Relaxed structures from a DFT study of the As vacancy at the As core of the 30° Shockley partial in GaAs (F-43m)

They can include metastable forms and reference structures, such as a clean host or a free molecule. Learned potentials proposed many of the starting structures, and made any amorphous part.

The defect in the dipole's cell (As287Ga288, charge -1), relaxed in r2SCAN:
575
Lattice="21.4436 -19.6645 0.9696 20.3312 19.6645 -0.8532 0 0 16.0337" pbc="T T T"
As 12.493 9.402 -0.371
Ga 28.728 10.265 -0.27
As 17.194 6.131 -0.197
As 24.155 6.127 -0.153
Ga 19.515 6.94 -0.158
Ga 26.46 6.952 -0.201
As 19.488 9.392 -0.166
As 26.433 9.406 -0.199
Ga 14.826 10.211 -0.24
Ga 21.806 10.208 -0.155
As 14.853 12.673 -0.208
Ga 24.218 3.673 -0.103
As 21.809 12.66 -0.115
Ga 17.186 13.485 -0.131
Ga 24.121 13.482 -0.139
As 24.149 15.929 -0.064
As 17.252 15.941 -0.042
Ga 19.587 16.771 -0.012
Ga 26.857 -2.863 0.228
Ga 12.902 -2.899 0.284
As 31.64 -3.588 0.391
Ga 31.62 -6.072 0.489
As 8.392 -6.962 0.624
Ga 10.678 -6.083 0.569
As 10.604 -3.631 0.668
Ga 6.12 -2.904 0.726
Ga 33.997 -2.807 0.861
As 6.35 -0.467 0.9
Ga 4.076 0.392 1.019
As 41.233 -0.431 1.106
Ga 38.944 0.409 1.165
As 4.27 2.849 1.217
As 34.164 -0.364 1.282
Ga 6.656 3.571 1.325
As 6.664 6.062 1.391
Ga 34.489 3.756 1.509
As 34.523 6.201 1.541
Ga 8.984 6.906 1.542
As 11.348 2.786 1.627
Ga 11.324 10.244 1.607
As 32.19 2.999 1.677
As 13.666 6.096 1.7
Ga 29.907 7.009 1.678
As 29.887 9.45 1.705
Ga 11.749 0.383 1.843
Ga 13.712 3.626 1.764
Ga 27.679 3.682 1.849
As 27.622 6.14 1.793
Ga 16 6.922 1.791
As 15.989 9.384 1.777
As 22.963 9.391 1.846
Ga 18.317 10.201 1.835
Ga 25.273 10.216 1.813
As 18.427 2.853 1.891
As 25.382 2.854 1.905
Ga 20.741 3.667 1.908
As 20.679 6.12 1.855
Ga 22.992 6.938 1.851
As 18.334 12.659 1.876
As 25.265 12.667 1.853
Ga 20.656 13.479 1.899
As 23.216 -0.426 2.035
As 30.043 -0.409 1.951
Ga 18.565 0.404 2.048
Ga 25.517 0.4 2
As 20.709 15.934 1.985
Ga 23.032 16.758 1.971
As 16.266 -0.421 2.078
As 18.738 -16.791 2.212
Ga 21.056 -15.969 2.18
Ga 21.097 -6.145 2.249
As 21.037 -3.692 2.176
Ga 16.384 -2.875 2.199
Ga 23.35 -2.878 2.18
As 21.113 -13.512 2.253
Ga 16.498 -12.666 2.315
Ga 23.437 -12.701 2.264
As 16.499 -10.216 2.336
As 23.453 -10.242 2.287
Ga 18.809 -9.408 2.289
Ga 25.781 -9.435 2.33
As 18.784 -6.955 2.267
As 25.768 -6.973 2.3
As 14.086 -3.687 2.286
As 28.049 -3.685 2.276
Ga 30.369 -2.824 2.316
Ga 14.141 -6.137 2.351
Ga 28.091 -6.143 2.37
Ga 32.17 0.657 2.376
As 30.449 -10.276 2.473
Ga 11.863 -9.399 2.474
As 11.84 -6.951 2.514
As 32.79 -6.941 2.529
Ga 7.239 -6.166 2.643
Ga 9.338 -2.442 2.644
As 7.22 -3.727 2.724
Ga 35.131 -6.153 2.754
As 35.188 -3.694 2.843
Ga 37.545 -2.891 2.94
Ga 7.866 -0.097 2.888
As 2.864 -0.445 2.974
Ga 0.578 0.407 3.031
As 37.792 -0.437 3.15
Ga 35.509 0.369 3.247
As 7.869 2.563 3.279
As 35.617 2.86 3.463
Ga 10.126 3.546 3.598
As 10.163 6.04 3.572
Ga 33.374 7.007 3.565
As 12.489 9.39 3.637
Ga 31.083 3.852 3.691
As 31.048 6.268 3.684
Ga 12.483 6.91 3.683
Ga 28.732 10.231 3.731
As 14.902 2.837 3.818
As 28.841 2.862 3.84
As 17.177 6.111 3.813
Ga 26.463 6.95 3.803
As 19.48 9.381 3.842
As 26.428 9.4 3.806
Ga 14.819 10.21 3.769
As 14.842 12.675 3.802
As 21.914 2.848 3.922
Ga 17.236 3.655 3.873
Ga 24.217 3.668 3.903
As 24.157 6.121 3.853
Ga 19.502 6.926 3.85
Ga 21.798 10.199 3.854
As 21.803 12.652 3.894
Ga 17.174 13.483 3.882
Ga 24.115 13.472 3.875
As 19.759 -0.424 4.04
As 26.626 -0.426 4.048
Ga 14.983 0.389 4.015
Ga 22.055 0.396 4.028
Ga 28.912 0.38 3.975
As 17.23 15.941 3.978
As 24.137 15.921 3.966
Ga 19.562 16.77 4.001
As 12.61 -0.453 4.065
As 22.201 -16.794 4.176
Ga 17.583 -15.966 4.233
Ga 24.54 -15.981 4.183
As 17.565 -3.693 4.199
As 24.528 -3.702 4.208
Ga 19.867 -2.876 4.169
Ga 26.845 -2.872 4.244
As 17.64 -13.506 4.301
As 24.597 -13.521 4.267
Ga 19.953 -12.69 4.264
Ga 26.936 -12.723 4.33
As 26.956 -10.252 4.347
As 19.965 -10.233 4.29
Ga 22.283 -9.421 4.285
As 15.319 -6.958 4.334
As 22.264 -6.965 4.262
Ga 24.586 -6.157 4.286
Ga 17.623 -6.144 4.272
Ga 12.873 -2.897 4.276
As 13.039 -10.219 4.442
Ga 15.343 -9.405 4.351
Ga 29.285 -9.422 4.449
As 29.296 -6.944 4.4
As 31.656 -3.587 4.395
Ga 10.638 -6.091 4.496
Ga 31.625 -6.072 4.494
As 10.551 -3.607 4.499
As 8.371 -6.99 4.626
Ga 6.109 -2.923 4.773
Ga 34.037 -2.845 4.854
As 6.363 -0.474 4.867
Ga 32.255 0.652 4.86
Ga 4.07 0.397 4.957
As 41.167 -0.429 5.129
Ga 38.877 0.411 5.203
As 4.267 2.85 5.205
Ga 6.653 3.576 5.227
As 34.378 -0.43 5.277
As 6.662 6.068 5.349
Ga 34.509 3.76 5.487
As 34.53 6.202 5.548
Ga 8.985 6.904 5.536
As 32.227 2.977 5.64
Ga 11.323 10.244 5.613
As 11.377 2.778 5.684
As 13.672 6.103 5.718
Ga 29.902 7.009 5.716
As 29.885 9.445 5.725
Ga 13.71 3.638 5.795
Ga 27.67 3.683 5.827
As 27.616 6.138 5.801
Ga 16.002 6.927 5.802
As 15.992 9.386 5.783
Ga 18.318 10.2 5.843
Ga 25.265 10.192 5.824
As 30.24 -0.353 5.944
As 18.427 2.848 5.895
As 25.374 2.851 5.913
Ga 20.741 3.661 5.914
As 20.675 6.114 5.861
Ga 22.989 6.928 5.856
As 22.955 9.379 5.854
As 25.249 12.638 5.866
As 18.334 12.657 5.882
Ga 20.654 13.479 5.906
As 16.258 -0.428 6.002
Ga 18.561 0.398 6.003
Ga 25.481 0.397 6.038
As 20.698 15.934 5.991
Ga 23.01 16.771 5.979
As 23.192 -0.43 6.059
As 18.721 -16.789 6.224
Ga 21.042 -15.965 6.188
As 21.034 -3.694 6.189
Ga 16.384 -2.879 6.185
Ga 23.346 -2.882 6.191
Ga 11.571 0.366 6.196
As 21.105 -13.508 6.261
Ga 16.503 -12.664 6.32
Ga 23.429 -12.693 6.266
As 16.499 -10.215 6.347
As 23.452 -10.235 6.293
Ga 18.809 -9.409 6.299
Ga 25.781 -9.426 6.335
As 18.784 -6.956 6.28
As 25.775 -6.963 6.306
Ga 14.145 -6.158 6.338
Ga 21.096 -6.147 6.26
As 14.091 -3.708 6.255
As 28.071 -3.666 6.28
Ga 30.397 -2.787 6.313
Ga 11.867 -9.421 6.448
As 11.843 -6.978 6.442
Ga 28.102 -6.129 6.374
As 30.448 -10.278 6.476
As 32.786 -6.941 6.539
Ga 7.22 -6.217 6.66
As 7.215 -3.787 6.744
Ga 9.521 -3.026 6.656
Ga 35.125 -6.152 6.773
As 35.171 -3.691 6.878
As 2.857 -0.428 6.94
Ga 37.523 -2.878 6.961
Ga 0.576 0.412 7.007
Ga 7.316 0.391 6.967
As 37.708 -0.417 7.204
As 9.493 -0.631 7.257
Ga 35.413 0.45 7.337
As 7.759 2.815 7.303
As 35.598 2.911 7.486
Ga 10.142 3.585 7.61
As 10.151 6.069 7.586
Ga 33.369 7.006 7.574
As 12.49 9.4 7.646
Ga 31.085 3.732 7.678
As 31.068 6.184 7.684
Ga 12.482 6.925 7.692
Ga 28.721 10.223 7.744
As 14.945 2.846 7.826
As 28.813 2.884 7.839
As 17.193 6.127 7.821
Ga 26.455 6.934 7.815
As 26.424 9.383 7.816
Ga 14.824 10.21 7.777
As 14.85 12.672 7.809
Ga 28.998 0.439 7.91
As 21.91 2.844 7.932
Ga 17.256 3.675 7.881
Ga 24.215 3.665 7.912
As 24.149 6.116 7.863
Ga 19.513 6.936 7.859
As 19.485 9.389 7.851
Ga 21.802 10.202 7.863
As 21.8 12.656 7.903
Ga 17.182 13.484 7.888
Ga 24.111 13.473 7.882
As 19.711 -0.423 8.044
As 26.698 -0.414 8.025
Ga 15.196 0.404 8.025
Ga 22.016 0.391 8.039
As 17.241 15.941 7.978
As 24.13 15.924 7.961
Ga 19.571 16.774 8.012
As 12.951 -0.469 8.07
As 22.199 -16.791 8.175
Ga 17.581 -15.958 8.25
Ga 24.536 -15.971 8.18
As 17.548 -3.689 8.204
As 24.536 -3.694 8.215
Ga 19.854 -2.875 8.175
Ga 26.856 -2.864 8.244
As 17.637 -13.499 8.314
As 24.593 -13.514 8.266
Ga 19.951 -12.687 8.275
Ga 26.936 -12.734 8.316
As 26.956 -10.259 8.345
As 19.966 -10.23 8.3
Ga 22.284 -9.419 8.294
As 15.304 -6.958 8.344
As 22.268 -6.962 8.271
Ga 24.59 -6.15 8.293
Ga 17.611 -6.143 8.28
Ga 12.974 -2.927 8.286
Ga 15.333 -9.409 8.361
As 29.292 -6.945 8.407
As 31.64 -3.587 8.407
As 13.02 -10.208 8.454
Ga 29.283 -9.421 8.452
Ga 10.725 -6.302 8.51
Ga 31.62 -6.071 8.504
As 10.748 -3.897 8.529
As 8.389 -7.013 8.633
Ga 6.097 -2.915 8.76
Ga 33.998 -2.806 8.878
As 6.134 -0.443 8.914
Ga 3.9 0.429 9.005
As 41.216 -0.428 9.13
Ga 38.931 0.411 9.185
As 4.223 2.874 9.226
As 34.168 -0.362 9.301
Ga 6.588 3.671 9.289
As 6.64 6.131 9.382
Ga 34.488 3.763 9.532
As 34.518 6.21 9.569
Ga 8.982 6.927 9.553
Ga 11.325 10.252 9.623
As 11.43 2.81 9.666
As 32.19 3.001 9.697
As 13.69 6.13 9.721
Ga 29.907 7 9.697
As 29.89 9.437 9.725
As 9.58 -0.617 9.782
Ga 13.743 3.673 9.789
As 27.621 6.134 9.811
Ga 16.017 6.944 9.81
As 16 9.401 9.794
Ga 25.272 10.204 9.829
As 18.436 2.854 9.907
As 25.38 2.851 9.921
Ga 20.746 3.668 9.924
Ga 27.678 3.678 9.866
As 20.681 6.12 9.871
Ga 22.993 6.935 9.868
As 22.962 9.387 9.863
Ga 18.325 10.212 9.853
As 18.338 12.668 9.894
As 25.265 12.652 9.865
Ga 20.659 13.485 9.919
As 23.211 -0.428 10.046
As 30.045 -0.407 9.969
Ga 11.774 0.393 10.012
Ga 25.513 0.398 10.015
As 20.707 15.94 10.004
Ga 23.025 16.771 9.993
As 16.287 -0.42 10.078
Ga 18.578 0.403 10.051
As 18.731 -16.789 10.228
Ga 21.047 -15.963 10.194
As 21.032 -3.692 10.193
Ga 16.404 -2.874 10.214
Ga 23.347 -2.88 10.197
As 21.109 -13.507 10.269
Ga 16.496 -12.665 10.335
Ga 23.432 -12.695 10.276
As 23.451 -10.237 10.301
Ga 18.807 -9.408 10.308
Ga 25.779 -9.432 10.338
As 18.78 -6.954 10.286
As 25.768 -6.971 10.313
Ga 21.095 -6.146 10.267
As 14.115 -3.708 10.304
As 28.049 -3.684 10.292
Ga 30.369 -2.822 10.332
As 16.494 -10.214 10.357
Ga 14.151 -6.159 10.364
Ga 28.091 -6.142 10.384
Ga 32.172 0.658 10.395
As 30.447 -10.261 10.486
Ga 11.874 -9.429 10.5
As 11.857 -6.991 10.537
As 32.79 -6.935 10.545
Ga 9.558 -2.998 10.46
Ga 7.238 -6.197 10.652
As 7.252 -3.757 10.709
Ga 35.132 -6.15 10.771
Ga 7.495 0.401 10.79
As 35.187 -3.691 10.861
Ga 37.543 -2.888 10.962
As 2.829 -0.43 11.015
Ga 0.551 0.413 11.065
As 37.797 -0.435 11.178
Ga 35.513 0.371 11.271
As 7.804 2.821 11.28
As 35.618 2.863 11.483
Ga 10.178 3.597 11.595
As 10.164 6.08 11.585
Ga 33.37 7.023 11.599
Ga 31.083 3.855 11.712
As 31.047 6.271 11.707
Ga 12.492 6.934 11.698
As 12.495 9.408 11.654
Ga 28.737 10.238 11.747
As 14.938 2.859 11.832
As 17.195 6.128 11.83
Ga 26.465 6.953 11.821
As 26.434 9.404 11.823
Ga 14.826 10.222 11.786
As 14.846 12.685 11.82
As 21.917 2.85 11.94
As 28.841 2.864 11.859
Ga 17.258 3.674 11.89
Ga 24.219 3.67 11.92
As 24.16 6.124 11.87
Ga 19.515 6.94 11.868
As 19.492 9.394 11.859
Ga 21.81 10.212 11.871
As 21.82 12.667 11.909
Ga 17.18 13.49 11.901
Ga 24.135 13.489 11.888
Ga 15.083 0.413 12.048
Ga 22.058 0.397 12.043
Ga 28.91 0.381 11.992
As 17.235 15.946 11.996
As 24.187 15.944 11.96
Ga 19.567 16.774 12.023
As 12.788 -0.436 12.095
As 19.764 -0.422 12.054
As 26.624 -0.426 12.064
As 22.187 -16.788 12.193
Ga 24.518 -15.964 12.207
As 17.562 -3.69 12.227
As 24.527 -3.704 12.226
Ga 19.867 -2.874 12.19
Ga 17.584 -15.963 12.254
As 17.641 -13.503 12.321
As 24.588 -13.508 12.285
Ga 19.955 -12.69 12.285
Ga 26.921 -12.696 12.347
As 19.965 -10.232 12.309
Ga 22.285 -9.422 12.305
As 22.263 -6.965 12.281
Ga 24.587 -6.161 12.305
Ga 17.619 -6.141 12.294
Ga 12.93 -2.887 12.291
Ga 26.844 -2.872 12.261
As 26.952 -10.234 12.362
Ga 15.339 -9.401 12.376
As 15.313 -6.955 12.364
As 29.296 -6.937 12.416
As 31.656 -3.584 12.413
As 13.03 -10.199 12.494
Ga 29.285 -9.412 12.465
Ga 10.673 -6.108 12.53
Ga 31.626 -6.068 12.511
As 8.391 -6.983 12.639
As 10.631 -3.641 12.552
Ga 6.178 -2.898 12.763
Ga 34.037 -2.844 12.872
As 6.423 -0.441 12.856
Ga 32.254 0.652 12.88
Ga 4.111 0.4 12.971
As 41.181 -0.427 13.174
Ga 38.887 0.411 13.236
As 4.256 2.861 13.219
As 34.377 -0.429 13.296
Ga 6.604 3.663 13.282
As 6.652 6.126 13.378
Ga 34.51 3.762 13.507
As 34.532 6.205 13.571
Ga 8.988 6.926 13.556
Ga 11.326 10.253 13.632
As 11.407 2.816 13.664
As 32.228 2.978 13.659
As 13.687 6.125 13.73
Ga 29.903 7.025 13.737
As 29.885 9.465 13.749
Ga 13.728 3.665 13.795
Ga 27.671 3.69 13.846
As 27.619 6.147 13.821
Ga 16.013 6.943 13.816
As 16.001 9.4 13.8
Ga 25.277 10.215 13.839
As 18.438 2.856 13.916
As 25.376 2.855 13.931
Ga 20.748 3.67 13.933
As 20.684 6.124 13.879
Ga 22.997 6.94 13.874
As 22.967 9.392 13.871
Ga 18.328 10.211 13.859
As 18.346 12.667 13.898
As 25.275 12.664 13.878
Ga 20.668 13.488 13.921
As 16.306 -0.42 14.038
As 30.239 -0.352 13.962
Ga 18.595 0.406 14.034
As 20.726 15.944 14
Ga 23.049 16.779 13.984
As 23.19 -0.428 14.078
Ga 11.566 0.383 14.059
Ga 25.48 0.4 14.056
As 18.725 -16.788 14.245
Ga 21.047 -15.966 14.215
As 21.034 -3.692 14.21
Ga 16.382 -2.872 14.219
Ga 23.347 -2.881 14.21
As 21.109 -13.509 14.283
Ga 16.504 -12.661 14.341
Ga 23.434 -12.694 14.296
As 23.454 -10.236 14.315
Ga 18.81 -9.407 14.319
As 18.782 -6.954 14.3
As 25.777 -6.966 14.328
Ga 21.095 -6.146 14.279
As 14.083 -3.695 14.305
As 28.071 -3.666 14.298
Ga 30.396 -2.787 14.331
As 16.499 -10.212 14.369
Ga 25.784 -9.43 14.364
Ga 14.138 -6.14 14.367
Ga 28.102 -6.129 14.394
As 30.45 -10.262 14.494
Ga 11.853 -9.36 14.504
As 11.818 -6.899 14.538
As 32.788 -6.935 14.557
Ga 7.248 -6.169 14.665
As 7.274 -3.737 14.743
Ga 9.551 -2.83 14.665
Ga 35.128 -6.148 14.791
As 35.174 -3.689 14.896
Ga 7.522 0.378 14.939
Ga 37.526 -2.879 14.98
As 2.947 -0.426 14.984
Ga 0.641 0.406 15.041
As 37.709 -0.418 15.226
As 9.703 -0.495 15.296
As 7.759 2.827 15.293
Ga 35.414 0.447 15.355
As 35.602 2.907 15.502
Ga 10.122 3.592 15.57
As 10.155 6.075 15.596
Ga 33.366 7.015 15.592
Ga 31.085 3.736 15.695
As 31.068 6.19 15.701
Ga 12.482 6.926 15.703
As 14.943 2.847 15.836
Ga 28.998 0.441 15.926
As 28.813 2.887 15.856
Ga 17.253 3.68 15.897
As 12.967 -0.459 15.988
As 26.697 -0.413 16.042
As 21.913 2.849 15.951
As 19.719 -0.419 16.079
Ga 15.214 0.407 16.05
Ga 22.022 0.395 16.065
As 22.216 -16.795 16.199
Ga 24.555 -15.984 16.217
As 17.549 -3.686 16.231
As 24.538 -3.694 16.233
Ga 19.855 -2.872 16.198
Ga 17.584 -15.959 16.269
As 17.64 -13.501 16.331
As 24.602 -13.524 16.294
Ga 19.954 -12.688 16.295
As 19.969 -10.231 16.317
Ga 22.287 -9.419 16.315
As 22.271 -6.962 16.289
Ga 24.592 -6.151 16.313
Ga 17.609 -6.139 16.301
Ga 26.946 -12.745 16.372
As 26.96 -10.267 16.38
Ga 15.332 -9.398 16.382
As 15.3 -6.948 16.368
As 29.292 -6.946 16.428
As 13.019 -10.195 16.478
Ga 29.284 -9.423 16.477
